Relaxed structures: Fm-3m Pt(100) on Fd-3m C(100)

4 cells of Pt(100) on 5 of C(100), with [01-1] along [01-3]; the film is strained by +1.1% and +1.1% in the plane and −1.8% along its normal. The learned potential PET-MAD placed the film on the substrate, for up to three pairs of terminations. DFT then relaxed up to 6 Å on each side of the interface, with the rest of the substrate held and the rest of the film rigid, and the same atoms of each slab alone.

The interface (C80H10Pt24), relaxed in r2SCAN+rVV10:
114
Lattice="2.5165 5.0329 0 -5.0329 2.5165 0 0 0 40.32" pbc="T T F"
H -0.246 1.26 7.31
H -2.762 3.776 7.31
H -0.246 3.776 7.31
H -2.762 6.292 7.31
H -0.246 6.293 7.31
H -1.362 1.256 8.075
H -3.878 3.772 8.075
H -1.362 3.772 8.075
H 1.154 3.772 8.075
H -1.362 6.288 8.075
C -2.368 1.259 8.328
C 0.148 1.259 8.328
C -2.368 3.776 8.328
C 0.148 3.776 8.328
C -2.368 6.292 8.328
C -2.522 2.517 9.162
C -0.005 2.517 9.162
C -2.522 5.034 9.162
C -0.005 5.033 9.162
C 2.511 5.034 9.162
C -3.776 2.517 10.061
C -1.26 2.517 10.061
C 1.256 2.517 10.061
C -1.26 5.033 10.061
C 1.256 5.033 10.061
C -1.258 1.258 10.945
C -3.774 3.774 10.945
C -1.258 3.775 10.945
C 1.259 3.775 10.945
C -1.258 6.291 10.945
C -2.517 1.258 11.833
C 0 1.258 11.833
C -2.517 3.774 11.833
C 0 3.774 11.833
C -2.517 6.291 11.833
C 0 0 12.719
C -2.517 2.517 12.719
C 0 2.517 12.719
C -2.517 5.033 12.719
C 0 5.033 12.719
C -3.775 2.517 13.608
C -1.258 2.517 13.608
C 1.258 2.517 13.608
C -1.258 5.033 13.608
C 1.258 5.033 13.608
C -1.258 1.258 14.498
C -3.775 3.775 14.498
C -1.258 3.775 14.498
C 1.258 3.775 14.498
C -1.258 6.291 14.498
C -2.516 1.258 15.388
C 0 1.258 15.388
C -2.517 3.775 15.388
C 0 3.775 15.388
C -2.517 6.291 15.388
C 0 0 16.277
C -2.517 2.517 16.277
C 0 2.517 16.277
C -2.517 5.033 16.277
C 0 5.033 16.277
C -3.775 2.517 17.167
C -1.258 2.517 17.167
C 1.258 2.517 17.167
C -1.258 5.033 17.167
C 1.258 5.033 17.167
C -1.258 3.775 18.047
C -1.256 1.258 18.061
C -3.776 3.782 18.058
C 1.262 3.767 18.057
C -1.262 6.292 18.06
C -2.518 1.26 18.938
C -2.513 3.799 18.933
C -0.001 3.751 18.931
C 0.004 1.254 18.965
C -2.519 6.294 18.967
C -2.523 2.567 19.795
C 0.007 4.984 19.792
C -0.001 0 19.867
C -0.011 2.506 19.856
C -2.507 5.043 19.859
C -3.74 2.53 20.736
C -1.308 2.525 20.728
C -1.207 5.027 20.727
C 1.222 5.019 20.736
C 1.257 2.517 20.78
C -1.64 1.258 21.539
C -0.877 6.293 21.54
C -3.828 3.769 21.621
C -1.259 3.776 21.591
C 1.312 3.781 21.621
Pt -0.281 1.266 23.115
Pt -2.236 6.284 23.116
Pt -2.551 3.682 23.191
Pt 0.033 3.868 23.19
Pt -2.515 1.26 25.019
Pt 1.26 2.519 25.309
Pt -5.031 2.519 25.443
Pt -1.257 3.777 25.497
Pt -0.643 1.873 27.302
Pt -3.142 3.129 27.297
Pt 0.629 4.426 27.297
Pt -1.871 5.682 27.303
Pt 0.002 0.003 29.23
Pt -2.514 1.261 29.23
Pt 1.26 2.519 29.23
Pt -1.256 3.778 29.23
Pt -0.626 1.891 31.155
Pt -3.142 3.149 31.155
Pt 0.633 4.407 31.155
Pt -1.884 5.665 31.155
Pt -2.512 1.263 33.033
Pt -5.029 2.522 33.033
Pt -1.254 3.78 33.033
Pt -3.77 5.038 33.033

The strained slab of Fm-3m Pt(100) alone (Pt24), relaxed in r2SCAN+rVV10:
24
Lattice="2.5165 5.0329 0 -5.0329 2.5165 0 0 0 23.04" pbc="T T F"
Pt -0.62 1.896 6.758
Pt -3.137 3.155 6.758
Pt 0.638 4.413 6.758
Pt -1.879 5.672 6.758
Pt -2.508 1.267 8.642
Pt -5.024 2.526 8.643
Pt -1.25 3.784 8.642
Pt -3.766 5.042 8.642
Pt -0.622 1.896 10.557
Pt -3.138 3.154 10.557
Pt 0.637 4.412 10.557
Pt -1.88 5.67 10.557
Pt -2.509 1.266 12.481
Pt -5.026 2.524 12.481
Pt -1.251 3.783 12.481
Pt -3.767 5.041 12.481
Pt -0.62 1.896 14.406
Pt -3.137 3.154 14.406
Pt 0.638 4.412 14.406
Pt -1.878 5.67 14.406
Pt -2.507 1.268 16.284
Pt -5.023 2.526 16.284
Pt -1.249 3.785 16.284
Pt -3.765 5.043 16.284
